Relaxed structures: P43212 Y2Ge2O7(001) on Fm-3m CsH(100)

2 cells of Y2Ge2O7(001) on 5 of CsH(100), with [1-10] along [01-3]; the film is strained by +3.8% and +3.8% in the plane and −2.2% along its normal. The learned potential PET-MAD placed the film on the substrate, for up to three pairs of terminations. DFT then relaxed up to 6 Å on each side of the interface, with the rest of the substrate held and the rest of the film rigid, and the same atoms of each slab alone.

The interface (30 Cs, 24 Ge, 30 H, 84 O and 24 Y atoms), relaxed in r2SCAN+rVV10:
192
Lattice="4.4652 8.9303 0 -8.9303 4.4652 0 0 0 51.2" pbc="T T F"
Cs -2.233 2.231 6.554
H -4.47 4.459 6.619
H -0.005 4.459 6.619
Cs -6.698 6.696 6.554
Cs -2.233 6.696 6.554
Cs 2.232 6.696 6.554
H -4.47 8.924 6.619
H -0.005 8.924 6.619
H 4.46 8.924 6.619
Cs -2.233 11.161 6.554
H -2.241 2.231 9.694
Cs -8.919 4.474 9.708
Cs -4.454 4.474 9.708
Cs 0.012 4.474 9.708
H -6.706 6.696 9.694
H -2.241 6.696 9.694
H 2.224 6.696 9.694
Cs -4.454 8.939 9.708
Cs 0.012 8.939 9.708
H -2.241 11.161 9.694
H 0 0 12.874
Cs -2.233 2.233 12.874
H -4.465 4.465 12.874
H 0 4.465 12.874
Cs -6.698 6.698 12.874
Cs -2.233 6.698 12.874
Cs 2.233 6.698 12.874
H -4.465 8.93 12.874
H 0 8.93 12.874
Cs -2.233 11.163 12.874
Cs 0 0 16.031
H -2.233 2.233 16.031
Cs -4.465 4.465 16.031
Cs 0 4.465 16.031
H -6.698 6.698 16.031
H -2.233 6.698 16.031
H 2.233 6.698 16.031
Cs -4.465 8.93 16.031
Cs 0 8.93 16.031
H -2.233 11.163 16.031
Cs -2.2 2.298 19.029
H -0.141 0.07 19.101
Cs -2.283 6.846 19.107
H -4.616 8.937 19.064
H 0.051 9.049 19.145
Cs 2.234 6.708 19.17
H -4.473 4.426 19.29
H -0.026 4.513 19.296
Cs -2.469 11.199 19.254
Cs -6.758 6.703 19.387
H -1.951 6.963 21.998
Cs -0.111 9.486 22.18
Cs -4.455 4.83 22.294
H -2.574 11.252 22.276
Cs -0.024 4.601 22.606
H -6.619 6.851 22.675
Cs -3.787 8.468 23.755
H -2.295 2.815 23.907
Cs -8.215 4.424 24.039
H 2.123 8.502 24.457
O -1.252 9.392 24.939
O -5.355 3.422 25.008
O -2.698 5.609 25.003
O 0.209 6.233 25.04
Y -3.296 3.67 25.643
Y 0.502 8.283 25.832
Ge -1.201 10.859 25.845
Ge -1.246 5.902 25.9
O 0.505 10.534 26.506
O -1.387 7.354 26.859
O -1.132 4.409 26.964
O -2.543 11.124 26.999
O -5.891 10.532 27.727
O -3.835 3.979 27.791
O 0.928 8.188 28.115
O -6.041 6 28.218
O 3.357 9.063 28.454
Y -3.256 1.651 28.606
O 1.111 3.563 28.575
Ge 2.524 7.494 28.564
Y -5.557 8.492 28.561
Ge -0.521 4.227 28.653
Ge -4.443 5.366 28.66
O -3.657 6.944 28.683
Ge -2.533 10.907 28.78
Y -8.102 5.66 28.877
Y -1.551 7.816 28.898
O -0.967 10.129 28.994
O -1.285 2.744 29.311
O -3.494 9.495 29.322
O -0.862 5.698 29.562
O -2.993 12.423 29.554
O -4.488 4.563 30.241
O 2.324 6.805 30.194
O -5.732 8.25 30.729
O 1.042 10.434 30.806
O -7.707 6.033 31.067
O -1.008 8.239 31.168
Y -1.366 2.131 31.594
Ge -7.115 7.651 31.624
Y -3.598 8.829 31.594
Ge -0.417 9.883 31.624
O 0.238 3.953 31.68
O -1.995 10.651 31.68
Ge -3.875 4.995 31.817
O -3.168 6.604 31.762
Ge 2.823 7.228 31.817
O 3.53 8.836 31.762
Y -7.41 3.828 31.853
Y -0.712 6.061 31.853
O -2.381 4.135 32.345
O -4.614 10.833 32.345
O -5.333 4.502 32.691
O 1.365 6.734 32.691
O -6.373 7.615 33.235
O 0.325 9.848 33.235
O -1.163 1.902 33.792
O -3.395 8.6 33.792
O -7.888 4.355 34.107
O -1.19 6.588 34.107
Y -1.752 3.995 34.621
Y -3.985 10.693 34.621
Ge -0.579 0.475 34.652
O -3.581 5.596 34.707
Ge -2.811 7.172 34.652
O 3.117 7.829 34.707
O 0.472 4.423 34.788
Ge -6.85 8.182 34.846
Ge -0.152 10.414 34.846
O -1.76 11.12 34.788
Y -5.687 4.644 34.882
Y 1.011 6.876 34.882
O -3.76 2.978 35.375
O -5.992 9.676 35.375
O -6.358 6.721 35.719
O 0.34 8.954 35.719
O -0.537 1.215 36.262
O -2.769 7.913 36.262
O -1.521 4.192 36.82
O -3.754 10.89 36.82
O -6.212 4.171 37.136
O 0.485 6.404 37.136
Y -3.615 3.608 37.648
Y -5.847 10.306 37.648
O 1.48 4.011 37.733
Ge -0.095 4.782 37.68
O -0.752 10.709 37.733
Ge -2.328 11.479 37.68
O -4.041 5.831 37.819
O 2.657 8.063 37.819
Ge -1.106 0.743 37.874
Y -6.498 6.371 37.911
Ge -3.338 7.441 37.874
Y 0.2 8.604 37.911
O -2.601 1.599 38.4
O -4.834 8.297 38.4
O 0.365 1.231 38.727
O -1.868 7.929 38.727
O -0.705 4.948 39.334
O -2.937 11.646 39.334
O -3.945 3.745 39.774
O 2.753 5.978 39.774
O -6.031 5.793 40.236
O 0.666 8.025 40.236
O -3.653 6.838 40.495
O 3.045 9.07 40.495
Y -3.067 1.81 40.621
Ge -4.379 5.232 40.63
Ge 2.319 7.465 40.63
Y -5.299 8.508 40.621
Ge -0.163 4.254 40.877
Ge -2.395 10.952 40.877
Y 0.536 1.122 40.963
O 1.421 3.477 40.993
Y -1.696 7.82 40.963
O -0.811 10.175 40.993
O -1.13 2.793 41.125
O -3.363 9.49 41.125
O -0.348 5.662 41.918
O -2.58 12.359 41.918
O -3.684 4.618 42.146
O 3.014 6.851 42.146
O -0.232 0.447 43.066
O -2.464 7.144 43.066
Ge -3.51 5.639 43.632
Ge 3.188 7.871 43.632
Y -7.235 4.165 43.887
Y -0.537 6.398 43.887
O -5.208 5.514 44.12
O 1.489 7.747 44.12
O -2.139 5.151 44.629
O -4.371 11.848 44.629

The strained slab of P43212 Y2Ge2O7(001) alone (24 Ge, 84 O and 24 Y atoms), relaxed in r2SCAN+rVV10:
132
Lattice="4.4652 8.9303 0 -8.9303 4.4652 0 0 0 33.6" pbc="T T F"
O -2.108 5.146 6.859
O -5.404 3.467 7.092
O 0.565 6.317 7.31
O -1.469 9.415 7.317
Y -3.443 3.832 7.802
Ge -0.893 5.663 7.958
Y 0.235 8.316 8.03
Ge -1.302 10.975 7.987
O 0.592 10.629 8.52
O -1.359 7.08 8.959
O -0.946 4.272 9.126
O -2.537 11.381 9.204
O -3.809 4.132 9.878
O 2.983 6.095 9.884
O 0.857 8.231 10.236
O -6.046 6.045 10.38
O 3.281 9.095 10.598
Y -3.242 1.655 10.697
Ge 2.462 7.521 10.697
Y -5.566 8.54 10.7
Ge -0.481 4.213 10.848
Ge -4.455 5.444 10.829
O 1.148 3.557 10.851
O -3.664 7.011 10.861
Ge -2.538 10.952 10.926
Y -8.109 5.655 11.007
Y -1.55 7.796 10.98
O -0.976 10.131 11.024
O -1.291 2.741 11.467
O -3.508 9.55 11.454
O -0.876 5.7 11.706
O -3.004 12.457 11.732
O 2.25 6.852 12.334
O -4.467 4.56 12.359
O -5.73 8.276 12.879
O 1.014 10.452 12.91
O -7.715 6.041 13.205
O -1.024 8.255 13.265
Y -1.376 2.142 13.724
Y -3.609 8.84 13.724
O 0.228 3.964 13.81
Ge -7.125 7.662 13.754
Ge -0.427 9.894 13.754
O -2.005 10.662 13.81
Ge -3.885 5.006 13.947
O -3.178 6.615 13.892
Ge 2.813 7.239 13.947
O 3.519 8.847 13.892
Y -7.421 3.839 13.983
Y -0.723 6.072 13.983
O -2.392 4.147 14.475
O -4.624 10.844 14.475
O -5.344 4.513 14.821
O 1.354 6.746 14.821
O -6.384 7.626 15.365
O 0.314 9.859 15.365
O -1.173 1.914 15.921
O -3.406 8.611 15.921
O -7.898 4.366 16.236
O -1.2 6.599 16.236
Ge -0.589 0.486 16.781
Y -1.763 4.006 16.751
O -3.591 5.607 16.837
Ge -2.822 7.184 16.781
O 3.107 7.84 16.837
Y -3.995 10.704 16.751
O 0.462 4.434 16.917
O -1.771 11.132 16.917
Y -5.697 4.655 17.012
Y 1 6.888 17.012
Ge -6.86 8.193 16.976
Ge -0.162 10.426 16.976
O -3.77 2.99 17.505
O -6.003 9.687 17.505
O -6.368 6.733 17.848
O 0.329 8.965 17.848
O -0.547 1.226 18.392
O -2.78 7.924 18.392
O -1.532 4.203 18.949
O -3.764 10.901 18.949
O -6.223 4.182 19.265
O 0.475 6.415 19.265
Y -3.625 3.619 19.778
Ge -0.106 4.793 19.809
Y -5.858 10.317 19.778
Ge -2.338 11.491 19.809
O 1.47 4.022 19.863
O -4.051 5.842 19.949
O 2.647 8.075 19.949
O -0.762 10.72 19.863
Ge -1.116 0.755 20.004
Y -6.508 6.383 20.04
Ge -3.349 7.452 20.004
Y 0.19 8.615 20.04
O -2.612 1.61 20.53
O -4.844 8.308 20.53
O 0.354 1.242 20.857
O -1.878 7.94 20.857
O -0.715 4.96 21.463
O -2.947 11.657 21.463
O -3.955 3.756 21.904
O 2.742 5.989 21.904
O -6.042 5.804 22.365
O 0.656 8.037 22.365
O -3.664 6.849 22.625
O 3.034 9.082 22.625
Y -3.077 1.821 22.751
Ge -4.389 5.244 22.76
Ge 2.309 7.476 22.76
Y -5.31 8.519 22.751
Ge -0.173 4.265 23.007
Ge -2.406 10.963 23.007
Y 0.526 1.133 23.092
O 1.411 3.489 23.123
Y -1.707 7.831 23.092
O -0.822 10.187 23.123
O -1.141 2.804 23.255
O -3.373 9.502 23.255
O -0.358 5.673 24.048
O -2.591 12.37 24.048
O -3.694 4.63 24.276
O 3.003 6.862 24.276
O -0.242 0.458 25.195
O -2.475 7.156 25.195
Ge -3.52 5.65 25.762
Ge 3.178 7.883 25.762
Y -7.246 4.176 26.016
Y -0.548 6.409 26.016
O -5.219 5.525 26.25
O 1.479 7.758 26.25
O -2.149 5.162 26.759
O -4.382 11.86 26.759
